Relaxed surfaces of NMn4Pt2Cu2 (P4/mmm)

Miller indices refer to the conventional cell with roughly a = 3.9 Å, c = 7.5 Å. A slab's termination, or an adsorbate's site, needn't be the most stable one. Unless it was free, the lattice is the bulk crystal's, which may come from another functional.

A (001) slab (4 Cu, 8 Mn, 2 N and 4 Pt atoms, net moment 0.4 μB), relaxed in r2SCAN with the first 9 atoms held:
18
Lattice="3.926 0 0 0 3.926 0 0 0 27.3948" pbc="T T F"
Cu 1.963 0 10.901
Cu 0 1.963 10.901
Mn 0 0 12.619
Pt 1.963 1.963 12.733
N 0 0 14.662
Mn 1.963 0 14.662
Mn 0 1.963 14.662
Pt 1.963 1.963 16.591
Mn 0 0 16.704
N 0 0 7.085
Mn 1.963 0 7.271
Mn 0 1.963 7.271
Pt 1.963 1.963 9.064
Mn 0 0 9.187
Cu 1.963 0 18.43
Cu 0 1.963 18.43
Pt 1.963 1.963 20.071
Mn 0 0 20.346

A (100) slab (12 Cu, 24 Mn, 6 N and 12 Pt atoms), relaxed in r2SCAN with the first 18 atoms held:
54
Lattice="3.926 0 0 0 15.0436 0 0 0 24.0951" pbc="T T F"
N 0 0 11.066
Mn 1.963 0 11.066
Mn 0 2.042 11.066
Cu 1.963 3.761 11.066
Mn 0 5.479 11.066
N 0 7.522 11.066
Mn 1.963 7.522 11.066
Mn 0 9.564 11.066
Cu 1.963 11.283 11.066
Mn 0 13.001 11.066
Mn 0 0 13.029
Pt 1.963 1.929 13.029
Cu 0 3.761 13.029
Pt 1.963 5.593 13.029
Mn 0 7.522 13.029
Pt 1.963 9.451 13.029
Cu 0 11.283 13.029
Pt 1.963 13.115 13.029
N 0 0 7.025
N 0 7.522 7.025
Mn 1.963 0 7.083
Mn 1.963 7.522 7.083
Mn 0 2.045 7.189
Mn 0 5.477 7.189
Mn 0 9.566 7.189
Mn 0 12.999 7.189
Cu 1.963 3.761 7.443
Cu 1.963 11.283 7.443
Mn 0 0 9.057
Pt 1.963 1.859 9.117
Cu 0 3.761 9.144
Pt 1.963 5.662 9.117
Mn 0 7.522 9.057
Pt 1.963 9.381 9.117
Cu 0 11.283 9.144
Pt 1.963 13.184 9.117
Cu 1.963 3.761 14.922
Cu 1.963 11.283 14.922
N 0 0 14.984
Mn 0 2.02 15.022
Mn 0 5.502 15.022
N 0 7.522 14.984
Mn 0 9.542 15.022
Mn 0 13.023 15.022
Mn 1.963 0 15.062
Mn 1.963 7.522 15.062
Pt 1.963 1.991 16.825
Pt 1.963 5.531 16.825
Pt 1.963 9.513 16.825
Pt 1.963 13.053 16.825
Cu 0 3.761 16.891
Cu 0 11.283 16.891
Mn 0 0 17.161
Mn 0 7.522 17.161

A (112) slab (20 Cu, 40 Mn, 10 N and 20 Pt atoms), relaxed in r2SCAN:
90
Lattice="5.5523 0 0 0 18.6982 0 0 0 25.4477" pbc="T T F"
N 0 6.022 7.228
Mn 2.776 2.657 8.182
Mn 1.349 5.258 8.16
Mn 4.204 5.258 8.16
Mn 0 7.677 8.175
Mn 2.776 12.015 8.155
Mn 1.345 14.589 8.173
Mn 4.207 14.589 8.173
Pt 0 2.719 8.326
Pt 0 12.164 8.283
Mn 0 16.961 8.337
Cu 1.4 0.44 8.39
Cu 4.152 0.44 8.39
Cu 1.377 9.834 8.404
Cu 4.176 9.834 8.404
Pt 2.776 16.895 8.442
Pt 2.776 7.595 8.488
N 2.776 4.351 9.258
N 2.776 13.707 9.275
Mn 0 1.095 10.426
Mn 0 10.456 10.426
Mn 1.388 12.925 10.449
Mn 4.164 12.925 10.449
Pt 2.776 1.172 10.519
Mn 1.393 3.578 10.45
Mn 4.159 3.578 10.45
Pt 0 5.916 10.504
Mn 2.776 5.991 10.541
Cu 1.324 8.221 10.536
Cu 4.228 8.221 10.536
Pt 2.776 10.528 10.512
Pt 0 15.284 10.466
Mn 2.776 15.331 10.553
Cu 1.363 17.569 10.557
Cu 4.19 17.569 10.557
N 0 2.765 11.601
N 0 12.112 11.602
Mn 1.387 1.93 12.723
Mn 4.165 1.93 12.723
Pt 2.776 4.312 12.711
Cu 1.388 6.604 12.724
Cu 4.164 6.604 12.724
Mn 2.776 8.802 12.651
Pt 0 8.897 12.737
Mn 1.389 11.279 12.724
Mn 4.163 11.279 12.724
Pt 2.776 13.66 12.708
Cu 1.388 15.954 12.724
Cu 4.164 15.954 12.724
Pt 0 18.247 12.739
Mn 2.776 18.151 12.67
Mn 0 4.407 12.796
Mn 0 13.756 12.778
N 2.776 1.097 13.846
N 2.776 10.444 13.847
Pt 0 2.681 14.936
Cu 1.452 4.988 14.912
Cu 4.1 4.988 14.912
Mn 0 7.218 14.907
Pt 2.776 7.293 14.944
Pt 0 12.037 14.928
Cu 1.413 14.338 14.891
Cu 4.139 14.338 14.891
Mn 0 16.576 14.895
Mn 1.388 0.284 14.998
Mn 4.164 0.284 14.998
Mn 2.776 2.753 15.021
Mn 1.383 9.631 14.997
Mn 4.169 9.631 14.997
Mn 2.776 12.114 15.022
Pt 2.776 16.623 14.982
N 0 8.858 16.19
N 0 18.2 16.173
Cu 1.399 3.375 17.043
Cu 4.153 3.375 17.043
Pt 0 5.613 16.96
Pt 0 15.012 17.006
Pt 2.776 10.49 17.122
Cu 1.376 12.769 17.057
Cu 4.176 12.769 17.057
Mn 2.776 14.947 17.111
Pt 2.776 1.045 17.164
Mn 0 1.194 17.293
Mn 2.776 5.531 17.272
Mn 1.428 7.951 17.288
Mn 4.125 7.951 17.288
Mn 0 10.552 17.265
Mn 1.431 17.318 17.275
Mn 4.121 17.318 17.275
N 2.776 7.187 18.219

A (111) slab (20 Cu, 40 Mn, 10 N and 20 Pt atoms), relaxed in r2SCAN:
90
Lattice="5.5523 0 0 0 16.0355 0 0 0 27.3021" pbc="T T F"
Mn 1.851 7.43 7.34
Mn 4.627 15.448 7.34
Mn 5.496 5.118 7.752
Mn 2.72 13.136 7.752
Pt 2.721 5.035 7.909
Pt 5.497 13.053 7.909
N 0.084 7.03 8.32
N 2.86 15.048 8.32
Cu 1.323 2.973 8.569
Cu 4.159 2.966 8.551
Cu 1.383 10.984 8.551
Cu 4.099 10.991 8.569
Mn 2.721 0.861 9.066
Mn 5.497 8.879 9.066
Pt 5.518 0.904 9.233
Pt 2.742 8.922 9.233
Mn 4.101 6.62 9.531
Mn 1.325 14.638 9.531
Mn 1.297 6.543 9.78
Mn 4.073 14.561 9.78
Mn 2.766 4.167 10.372
Pt 5.526 4.261 10.42
Mn 5.542 12.185 10.372
Pt 2.749 12.279 10.42
N 2.78 6.103 11.008
N 0.004 14.121 11.008
Cu 1.422 2.072 11.102
Cu 4.095 2.065 11.102
Cu 1.319 10.083 11.102
Cu 4.198 10.089 11.102
Pt 5.533 7.877 11.699
Mn 2.775 7.988 11.75
Pt 2.756 15.895 11.699
Mn 5.551 16.006 11.75
Mn 1.394 5.603 12.347
Mn 4.169 5.618 12.308
Mn 1.393 13.636 12.308
Mn 4.17 13.621 12.347
Mn 5.535 3.215 12.961
Pt 2.771 3.339 13.022
Mn 2.759 11.233 12.961
Pt 5.547 11.357 13.022
Cu 4.152 1.119 13.648
Cu 1.376 9.137 13.648
Cu 1.376 1.132 13.654
N 5.532 5.134 13.651
Cu 4.152 9.149 13.654
N 2.756 13.152 13.651
Pt 2.771 6.929 14.28
Mn 5.535 7.053 14.341
Pt 5.547 14.947 14.28
Mn 2.759 15.071 14.341
Mn 1.394 4.665 14.955
Mn 4.169 4.65 14.994
Mn 1.393 12.668 14.994
Mn 4.17 12.683 14.955
Mn 2.775 2.28 15.552
Pt 5.533 2.391 15.603
Mn 5.551 10.298 15.552
Pt 2.756 10.409 15.603
Cu 1.319 0.185 16.2
Cu 4.198 0.179 16.2
Cu 1.422 8.196 16.2
Cu 4.095 8.203 16.2
N 2.78 4.165 16.294
N 0.004 12.183 16.294
Pt 5.526 6.007 16.882
Mn 2.766 6.101 16.93
Pt 2.749 14.025 16.882
Mn 5.542 14.119 16.93
Mn 1.297 3.725 17.522
Mn 4.073 11.743 17.522
Mn 4.101 3.648 17.771
Mn 1.325 11.666 17.771
Pt 2.742 1.346 18.069
Pt 5.518 9.364 18.069
Mn 5.497 1.389 18.236
Mn 2.721 9.407 18.236
Cu 1.323 7.295 18.733
Cu 4.099 15.313 18.733
Cu 4.159 7.302 18.751
Cu 1.383 15.32 18.751
N 0.084 3.238 18.982
N 2.86 11.256 18.982
Pt 2.721 5.233 19.393
Pt 5.497 13.251 19.393
Mn 5.496 5.15 19.55
Mn 2.72 13.168 19.55
Mn 1.851 2.838 19.962
Mn 4.627 10.856 19.962
